Relaxed structures from a DFT study of the aqueous equilibrium [Sb(OH)3] + H2O ⇌ [Sb(OH)4]⁻ + H⁺

They can include metastable forms and fragments. Learned potentials proposed many of the starting structures.

A dissolved species (3 H, 3 O and 1 Sb atoms, singlet), relaxed in B3LYP-D4 in a continuum of water:
7
pbc="F F F"
Sb 0.234 0.318 0.716
O -1.467 -0.644 0.194
O 1.387 -0.92 -0.376
O 0.145 1.438 -0.949
H -1.945 -0.957 0.981
H 1.845 -1.563 0.191
H -0.199 2.327 -0.757

A dissolved species (5 H, 4 O and 1 Sb atoms, singlet), relaxed in B3LYP-D4 in a continuum of water:
10
pbc="F F F"
Sb 0.717 -0.076 0.513
O 0.04 -0.99 -1.166
O 2.142 0.952 -0.533
O -0.465 1.553 0.346
O -1.737 -0.916 1.349
H 0.425 -0.571 -1.955
H 3.006 0.515 -0.464
H -0.047 2.22 -0.225
H -1.698 -1.873 1.505
H -2.382 -0.813 0.63

A dissolved species (3 H, 3 O and 1 Sb atoms, singlet), relaxed in B3LYP-D4 in a continuum of water:
7
pbc="F F F"
Sb 0.114 -1.158 0.071
O 1.8 -0.113 0.385
O -0.378 -0.288 -1.682
O -0.92 0.161 1.201
H 1.66 0.847 0.305
H -0.437 0.681 -1.607
H -1.839 -0.13 1.326

A dissolved species (5 H, 4 O and 1 Sb atoms, singlet), relaxed in B3LYP-D4 in a continuum of water:
10
pbc="F F F"
Sb -0.443 0.882 -0.191
O -2.335 0.985 -0.916
O -1.259 -0.28 1.246
O -0.105 -0.659 -1.465
O 1.84 -0.205 0.989
H -2.424 1.728 -1.534
H -0.603 -0.499 1.927
H 0.829 -0.925 -1.436
H 2.623 0.138 0.53
H 1.878 -1.165 0.85

A dissolved species with 12 outer waters (27 H, 15 O and 1 Sb atoms, singlet), relaxed in B3LYP-D4 in a continuum of water:
43
pbc="F F F"
Sb 0.729 -1.999 1.914
O -1.263 -2.283 1.833
O 0.872 -3.111 0.255
O 0.738 -0.277 0.836
H -1.71 -1.763 2.551
H 1.789 -3.062 -0.121
H 0.867 0.515 1.429
O 2.341 -0.161 -1.351
H 1.769 -0.203 -0.54
H 1.725 -0.41 -2.089
O -0.753 -2.747 -1.927
H -0.157 -2.89 -1.151
H -1.585 -2.434 -1.512
O 0.509 -0.733 -3.306
H -0.005 -1.438 -2.837
H 0.011 0.102 -3.152
O -1.972 1.687 2.296
H -2.596 2.426 2.344
H -1.95 1.405 1.344
O 0.827 1.921 2.425
H -0.152 1.982 2.47
H 1.106 2.646 1.816
O 1.686 3.852 0.652
H 1.784 3.4 -0.222
H 1.013 4.534 0.506
O -0.648 1.732 -2.619
H 0.217 2.115 -2.358
H -1.037 1.411 -1.771
O -2.795 -1.763 -0.307
H -2.278 -2.017 0.507
H -3.706 -2.055 -0.154
O -1.574 0.709 -0.211
H -0.725 0.304 0.106
H -2.165 -0.068 -0.334
O 3.329 -2.699 -0.932
H 4.085 -2.682 -0.325
H 3.111 -1.749 -1.102
O 1.934 2.516 -1.735
H 2.562 2.892 -2.37
H 2.211 1.572 -1.606
O -2.426 -0.638 3.697
H -2.341 0.231 3.232
H -3.378 -0.77 3.816

A dissolved species with 12 outer waters (27 H, 15 O and 1 Sb atoms, singlet), relaxed in B3LYP-D4 in a continuum of water:
43
pbc="F F F"
Sb -0.213 1.67 1.724
O -1.901 0.698 1.258
O 1.013 0.224 0.998
O -0.304 2.544 -0.076
H -2.416 0.442 2.067
H 1.482 -0.272 1.721
H 0.529 3.047 -0.272
O -4.621 -2.007 1.626
H -4.087 -1.748 0.832
H -5.54 -1.807 1.391
O -2.992 -1.146 -0.394
H -2.321 -1.827 -0.647
H -2.5 -0.48 0.152
O 2.538 -1.008 2.906
H 3.406 -0.667 2.572
H 2.591 -1.971 2.811
O -3.496 -0.163 3.325
H -3.953 -0.862 2.793
H -3.016 -0.646 4.014
O -1.028 -2.934 -1.115
H -1.198 -3.363 -1.967
H -0.343 -2.24 -1.305
O -3.387 0.424 -2.588
H -3.317 -0.208 -1.827
H -3.57 -0.13 -3.362
O 4.787 0.179 1.856
H 5.443 -0.427 1.479
H 4.344 0.599 1.077
O 3.205 -0.248 -2.442
H 2.316 -0.579 -2.154
H 3.784 -1.026 -2.424
O -0.712 1.206 -2.429
H -1.664 0.972 -2.519
H -0.639 1.706 -1.579
O 0.726 -0.888 -1.474
H 0.833 -0.556 -0.547
H 0.178 -0.178 -1.902
O 2.121 3.746 -0.617
H 2.209 3.991 -1.55
H 2.633 2.904 -0.521
O 3.272 1.302 -0.148
H 2.439 0.939 0.247
H 3.372 0.792 -0.987

A dissolved species with 12 outer waters (29 H, 16 O and 1 Sb atoms, singlet), relaxed in B3LYP-D4 in a continuum of water:
46
pbc="F F F"
Sb 0.06 1.852 0.507
O -1.711 2.237 -0.416
O -0.784 0.487 1.753
O 0.357 0.492 -0.96
O 2.339 0.579 1.53
H -2.493 2.132 0.177
H -0.695 0.771 2.702
H 1.218 0.023 -0.954
H 3.033 0.529 0.828
H 1.983 -0.335 1.636
O 1.397 -0.961 -4.297
H 0.813 -1.68 -4.58
H 0.796 -0.191 -4.125
O -0.048 1.243 -3.556
H 0.187 1.076 -2.61
H -1.024 1.159 -3.527
O 0.529 -3.077 -0.543
H 0.407 -4.031 -0.666
H -0.306 -2.644 -0.856
O -2.97 -0.84 1.024
H -2.151 -0.393 1.379
H -3.204 -1.521 1.671
O -1.53 -1.449 -1.3
H -2.107 -1.36 -0.508
H -0.862 -0.727 -1.185
O -0.397 1.317 4.325
H -0.405 0.576 4.95
H 0.557 1.569 4.234
O -4.048 1.706 1.049
H -3.854 0.74 1.049
H -4.805 1.812 0.454
O 2.397 -1.404 -1.749
H 1.815 -2.082 -1.339
H 2.058 -1.284 -2.669
O -2.713 0.902 -2.606
H -2.514 -0.018 -2.346
H -2.363 1.422 -1.839
O 0.871 -1.723 1.885
H 0.772 -2.266 1.072
H 0.169 -1.035 1.815
O 4.127 0.3 -0.527
H 3.535 -0.314 -1.03
H 4.185 1.098 -1.073
O 2.181 2.047 3.799
H 2.85 1.76 4.439
H 2.348 1.507 2.986

A dissolved species with 12 outer waters (29 H, 16 O and 1 Sb atoms, singlet), relaxed in B3LYP-D4 in a continuum of water:
46
pbc="F F F"
Sb 0.386 1.343 0.42
O -1.356 1.912 -0.427
O -0.538 0.029 1.674
O 0.666 -0.017 -1.063
O 2.724 0.1 1.423
H -1.819 1.288 -1.03
H 0.063 -0.206 2.425
H 1.33 -0.711 -0.823
H 3.39 0.748 1.08
H 2.777 -0.689 0.839
O 2.409 -2.006 -0.294
H 1.846 -2.737 0.079
H 3.032 -2.419 -0.91
O 0.727 -3.844 0.732
H -0.125 -3.329 0.774
H 0.925 -4.086 1.649
O -1.53 -2.345 0.714
H -1.196 -1.491 1.084
H -1.596 -2.156 -0.254
O -3.156 0.542 -2.147
H -3.966 0.78 -1.625
H -3.242 1.002 -2.995
O -3.5 2.513 1.169
H -2.695 2.381 0.608
H -3.383 1.842 1.882
O -1.412 -1.581 -1.938
H -0.641 -1.019 -1.679
H -2.129 -0.923 -2.067
O -2.891 0.484 2.966
H -2.045 0.293 2.487
H -3.45 -0.29 2.802
O 4.395 1.962 0.354
H 5.325 1.919 0.621
H 4.397 1.786 -0.622
O -5.215 1.231 -0.504
H -4.663 1.754 0.138
H -5.848 1.865 -0.873
O 1.329 -0.475 3.664
H 1.456 -1.407 3.897
H 1.996 -0.29 2.96
O 4.335 1.483 -2.339
H 4.778 0.649 -2.556
H 3.408 1.377 -2.678
O 1.749 1.265 -3.189
H 1.643 0.709 -3.976
H 1.31 0.764 -2.452

A dissolved species (4 H, 4 O and 1 Sb atoms, charge -1, singlet), relaxed in B3LYP-D4 in a continuum of water:
9
pbc="F F F"
Sb 0.192 0.856 0.019
O 0.344 -0.208 -1.908
O -0.189 1.152 2.108
O -1.629 -0.074 0.051
O 1.274 -0.753 0.676
H -1.762 -0.468 -0.827
H -0.469 0.337 2.555
H 1.537 -1.255 -0.112
H 0.701 0.413 -2.562

A dissolved species (2 H, 3 O and 1 Sb atoms, charge -1, singlet), relaxed in B3LYP-D4 in a continuum of water:
6
pbc="F F F"
Sb -0.886 -0.071 0.408
O 0.716 1.213 0.681
O 0.113 -1.175 -1.032
O -1.744 1.055 -0.861
H 1.258 0.925 1.433
H 0.543 -1.947 -0.629

A dissolved species (4 H, 4 O and 1 Sb atoms, charge -1, singlet), relaxed in B3LYP-D4 in a continuum of water:
9
pbc="F F F"
Sb -0.557 -0.139 -0.384
O -0.851 -1.441 1.341
O 1.33 -0.926 -0.383
O -0.257 1.199 1.13
O 0.48 1.359 -1.587
H -1.408 -2.183 1.057
H 1.335 -1.636 0.28
H 0.102 2.003 0.721
H -0.175 1.765 -2.176

A dissolved species (4 H, 4 O and 1 Sb atoms, charge -1, singlet), relaxed in B3LYP-D4 in a continuum of water:
9
pbc="F F F"
Sb 0.631 -0.315 -0.056
O -0.132 1.149 -1.253
O -1.192 -1.37 -0.723
O -0.538 0.099 1.571
O 1.771 1.371 0.658
H -1.329 -0.46 1.501
H 2.602 1.034 1.028
H -0.881 0.755 -1.729
H -0.932 -2.264 -0.997

A dissolved species with 12 outer waters (28 H, 16 O and 1 Sb atoms, charge -1, singlet), relaxed in B3LYP-D4 in a continuum of water:
45
pbc="F F F"
Sb -0.913 0.151 -0.607
O -1.081 -0.968 -2.578
O -0.314 0.754 1.375
O -1.134 -1.694 0.233
O 1.099 -0.02 -0.894
H -1.475 -2.345 -0.417
H 0.48 0.292 1.724
H 1.304 -0.46 -1.747
H -1.652 -0.436 -3.153
O -0.28 -3.827 3.841
H -0.513 -2.956 4.253
H -1.131 -4.258 3.667
O -1.094 3.868 -1.09
H -1.943 3.47 -0.843
H -0.49 3.662 -0.325
O 1.411 -1.164 -3.513
H 0.438 -1.129 -3.295
H 1.617 -0.268 -3.864
O 1.965 -0.574 2.472
H 1.859 -0.592 3.434
H 1.647 -1.464 2.164
O -2.135 0.214 3.203
H -2.379 1.054 3.619
H -1.459 0.455 2.495
O -0.835 -1.394 4.966
H -0.005 -0.946 5.191
H -1.292 -0.783 4.329
O 2.519 2.269 -0.866
H 2 1.419 -0.911
H 2.319 2.723 -1.699
O -0.376 2.647 -3.436
H -0.67 3.282 -4.106
H -0.591 3.074 -2.569
O -1.948 -3.367 -1.957
H -1.683 -2.469 -2.322
H -2.912 -3.404 -2.048
O 0.924 -2.888 1.516
H 0.496 -3.286 2.309
H 0.178 -2.458 1.021
O 0.613 3.244 0.933
H 1.38 3.016 0.359
H 0.248 2.347 1.176
O 1.94 1.477 -4.313
H 2.703 1.787 -3.803
H 1.161 1.947 -3.926

A dissolved species with 12 outer waters (28 H, 16 O and 1 Sb atoms, charge -1, singlet), relaxed in B3LYP-D4 in a continuum of water:
45
pbc="F F F"
Sb -0.052 -0.479 -0.483
O 0.916 -1.902 -1.941
O -1.149 0.362 1.176
O -1.687 -1.691 -0.678
O 0.839 -1.614 0.964
H -1.612 -2.252 -1.479
H -1.499 -0.263 1.846
H 1.428 -2.294 0.572
H 1.315 -1.312 -2.615
O -0.366 3.284 -1.376
H -1.074 3.107 -0.709
H 0.471 3.077 -0.899
O 1.943 2.632 0.049
H 2.254 1.811 -0.362
H 1.534 2.341 0.906
O -2.221 2.762 0.619
H -1.822 3.317 1.323
H -1.91 1.841 0.842
O -2.07 -1.442 3.203
H -2.14 -2.216 2.59
H -2.98 -1.259 3.48
O 0.714 1.838 2.355
H -0.021 1.291 1.944
H 1.299 1.157 2.756
O -2.143 -3.42 1.317
H -1.35 -3.97 1.399
H -1.946 -2.799 0.561
O 1.779 0.082 -3.851
H 1.002 0.682 -3.726
H 2.541 0.596 -3.544
O 2.495 -3.427 -0.523
H 2.136 -4.326 -0.555
H 1.941 -2.898 -1.178
O -1.033 -3.353 -2.923
H -0.219 -2.822 -2.655
H -1.31 -2.98 -3.773
O -0.476 1.617 -3.516
H -0.452 2.227 -2.73
H -0.653 2.191 -4.276
O -0.772 4.123 2.675
H -0.269 4.865 2.306
H -0.138 3.368 2.683
O 2.08 -0.47 3.069
H 3.028 -0.473 2.869
H 1.65 -0.909 2.284

A dissolved species with 12 outer waters (28 H, 16 O and 1 Sb atoms, charge -1, singlet), relaxed in B3LYP-D4 in a continuum of water:
45
pbc="F F F"
Sb 0.475 0.92 -0.068
O 1.341 0.392 -2.034
O -0.739 0.808 1.75
O -1.345 0.582 -0.954
O 0.888 -1.036 0.359
H -1.246 0.217 -1.861
H -1.447 0.141 1.676
H 1.481 -1.433 -0.314
H 1.622 1.233 -2.454
O -0.662 -0.579 -3.453
H -0.829 0.002 -4.209
H 0.176 -0.225 -3.029
O -2.044 3.136 1.899
H -1.414 3.792 2.233
H -1.536 2.271 1.885
O -0.944 -3.01 0.566
H -0.315 -2.244 0.501
H -0.718 -3.418 1.433
O -0.016 4.404 -1.65
H -0.855 3.948 -1.373
H 0.414 4.652 -0.818
O -2.319 3.154 -0.872
H -2.285 3.254 0.109
H -2.067 2.208 -1.002
O 1.781 2.959 -3.164
H 2.64 3.377 -3.004
H 1.141 3.476 -2.615
O 2.429 -1.971 -1.89
H 3.379 -1.955 -1.706
H 2.156 -1.021 -2.068
O 1.642 -1.757 2.897
H 1.427 -1.493 1.969
H 1.303 -1.001 3.43
O 0.526 -4.06 -1.634
H 1.2 -3.355 -1.718
H -0.02 -3.783 -0.866
O -0.083 -3.858 3.09
H 0.583 -3.121 3.093
H 0.443 -4.672 3.085
O -2.923 -1.009 0.63
H -2.439 -0.43 -0.008
H -2.358 -1.811 0.669
O 0.471 0.467 4.084
H 0.009 0.639 3.208
H 1.078 1.213 4.2
